Relaxed crystal structures

Na2Zr2As2O (I4/mmm), relaxed in r2SCAN:
{"group": "I4/mmm", "cell": {"a": 4.331, "c": 15.426}, "sites": [["Zr", "4c", 0, 0.5, 0], ["Na", "4e", 0, 0, 0.1846], ["As", "4e", 0, 0, 0.3785], ["O", "2a", 0, 0, 0]]}

Ca2Nd2Sb2O (I4/mmm), relaxed in r2SCAN:
{"group": "I4/mmm", "cell": {"a": 4.744, "c": 17.157}, "sites": [["Nd", "4c", 0, 0.5, 0], ["Ca", "4e", 0, 0, 0.1739], ["Sb", "4e", 0, 0, 0.3602], ["O", "2a", 0, 0, 0]]}

Nd4Sb2O (I4/mmm), relaxed in r2SCAN:
{"group": "I4/mmm", "cell": {"a": 4.696, "c": 17.278}, "sites": [["Nd", "4c", 0, 0.5, 0], ["Nd", "4e", 0, 0, 0.1754], ["Sb", "4e", 0, 0, 0.361], ["O", "2a", 0, 0, 0]]}

Na2Zr2Sb2O (I4/mmm), relaxed in r2SCAN:
{"group": "I4/mmm", "cell": {"a": 4.411, "c": 16.651}, "sites": [["Zr", "4c", 0, 0.5, 0], ["Na", "4e", 0, 0, 0.1811], ["Sb", "4e", 0, 0, 0.3739], ["O", "2a", 0, 0, 0]]}

Na2Nb2Sb2O (I4/mmm), relaxed in r2SCAN:
{"group": "I4/mmm", "cell": {"a": 4.229, "c": 16.685}, "sites": [["Nb", "4c", 0, 0.5, 0], ["Na", "4e", 0, 0, 0.1816], ["Sb", "4e", 0, 0, 0.3772], ["O", "2a", 0, 0, 0]]}

K2Pr2Sb2O (I4/mmm), relaxed in r2SCAN:
{"group": "I4/mmm", "cell": {"a": 4.994, "c": 18.198}, "sites": [["Pr", "4c", 0, 0.5, 0], ["K", "4e", 0, 0, 0.1804], ["Sb", "4e", 0, 0, 0.381], ["O", "2a", 0, 0, 0]]}

K2Nd2Sb2O (I4/mmm), relaxed in r2SCAN:
{"group": "I4/mmm", "cell": {"a": 4.952, "c": 18.184}, "sites": [["Nd", "4c", 0, 0.5, 0], ["K", "4e", 0, 0, 0.1803], ["Sb", "4e", 0, 0, 0.3816], ["O", "2a", 0, 0, 0]]}

K2Nd2Sb2O (I4/mmm), relaxed in PBEsol:
{"group": "I4/mmm", "cell": {"a": 4.892, "c": 18.023}, "sites": [["Nd", "4c", 0, 0.5, 0], ["K", "4e", 0, 0, 0.1799], ["Sb", "4e", 0, 0, 0.3813], ["O", "2a", 0, 0, 0]]}

K2Nd2OTe2 (I4/mmm), relaxed in r2SCAN:
{"group": "I4/mmm", "cell": {"a": 4.829, "c": 18.627}, "sites": [["Nd", "4c", 0, 0.5, 0], ["K", "4e", 0, 0, 0.1778], ["Te", "4e", 0, 0, 0.3747], ["O", "2a", 0, 0, 0]]}

Ca2Nd2Sn2O (I4/mmm), relaxed in PBEsol:
{"group": "I4/mmm", "cell": {"a": 4.796, "c": 16.656}, "sites": [["Nd", "4c", 0, 0.5, 0], ["Ca", "4e", 0, 0, 0.1729], ["Sn", "4e", 0, 0, 0.3647], ["O", "2a", 0, 0, 0]]}

Na2Cd2OTe2 (I4/mmm), relaxed in PBEsol:
{"group": "I4/mmm", "cell": {"a": 4.588, "c": 15.351}, "sites": [["Cd", "4c", 0, 0.5, 0], ["Na", "4e", 0, 0, 0.1592], ["Te", "4e", 0, 0, 0.3657], ["O", "2a", 0, 0, 0]]}

K2Cd2OTe2 (I4/mmm), relaxed in PBEsol:
{"group": "I4/mmm", "cell": {"a": 4.671, "c": 16.921}, "sites": [["Cd", "4c", 0, 0.5, 0], ["K", "4e", 0, 0, 0.1648], ["Te", "4e", 0, 0, 0.3804], ["O", "2a", 0, 0, 0]]}

Na2Cd2OTe2 (I4/mmm), relaxed in r2SCAN:
{"group": "I4/mmm", "cell": {"a": 4.609, "c": 15.472}, "sites": [["Cd", "4c", 0, 0.5, 0], ["Na", "4e", 0, 0, 0.1584], ["Te", "4e", 0, 0, 0.3646], ["O", "2a", 0, 0, 0]]}

Na2Cd2OTe2 (C2/m), relaxed in r2SCAN:
{"group": "C2/m", "cell": {"a": 13.736, "b": 4.242, "c": 7.279, "beta": 122.38}, "sites": [["O", "2a", 0, 0, 0], ["Cd", "4i", 0.1714, 0, 0.067], ["Te", "4i", 0.18, 0, 0.6778], ["Na", "4i", 0.4436, 0, 0.7411]]}

Na2Cd2OTe2 (P-1), no spin, relaxed in r2SCAN:
{"group": "P-1", "cell": {"a": 7.355, "b": 4.422, "c": 7.315, "alpha": 89.77, "beta": 117.61, "gamma": 63.98}, "sites": [["O", "1a", 0, 0, 0], ["Cd", "2i", 0.3538, 0.8106, 0.0809], ["Te", "2i", 0.3547, 0.9101, 0.6824], ["Na", "2i", 0.8742, 0.4322, 0.7132]]}
